Relaxed crystal structures

MnCl2·H2O (Pnma), relaxed in r2SCAN+rVV10:
{"group": "Pnma", "cell": {"a": 8.929, "b": 3.649, "c": 11.332}, "sites": [["Mn", "4c", 0.183, 0.25, 0.019], ["O", "4c", 0.3387, 0.25, 0.1568], ["H", "4c", 0.3124, 0.25, 0.2401], ["H", "4c", 0.447, 0.25, 0.1492], ["Cl", "4c", 0.1855, 0.25, 0.4091], ["Cl", "4c", 0.4663, 0.25, 0.6285]]}

Mn(OH)3·H2O (Pc), relaxed in r2SCAN+rVV10:
{"group": "Pc", "cell": {"a": 6.079, "b": 4.803, "c": 5.829, "beta": 124.74}, "sites": [["Mn", "2a", 0, 0.2471, 0], ["O", "2a", 0.3154, 0.5039, 0.2055], ["O", "2a", 0.6959, 0.9916, 0.2998], ["O", "2a", 0.1741, 0.9445, 0.3516], ["O", "2a", 0.8368, 0.4544, 0.1489], ["H", "2a", 0.5021, 0.4706, 0.3662], ["H", "2a", 0.2604, 0.6761, 0.26], ["H", "2a", 0.6497, 0.0333, 0.4301], ["H", "2a", 0.3482, 0.0125, 0.51], ["H", "2a", 0.7814, 0.3023, 0.2209]]}

Mn(OH)3·H2O (Pc), relaxed in r2SCAN:
{"group": "Pc", "cell": {"a": 6.144, "b": 4.835, "c": 5.87, "beta": 124.93}, "sites": [["Mn", "2a", 0, 0.2474, 0], ["O", "2a", 0.3135, 0.5028, 0.2083], ["O", "2a", 0.6987, 0.9889, 0.2989], ["O", "2a", 0.1733, 0.9417, 0.3526], ["O", "2a", 0.8386, 0.4523, 0.1484], ["H", "2a", 0.4995, 0.4702, 0.365], ["H", "2a", 0.2598, 0.6734, 0.2633], ["H", "2a", 0.6529, 0.0308, 0.4278], ["H", "2a", 0.3454, 0.0109, 0.5087], ["H", "2a", 0.7843, 0.3016, 0.2198]]}
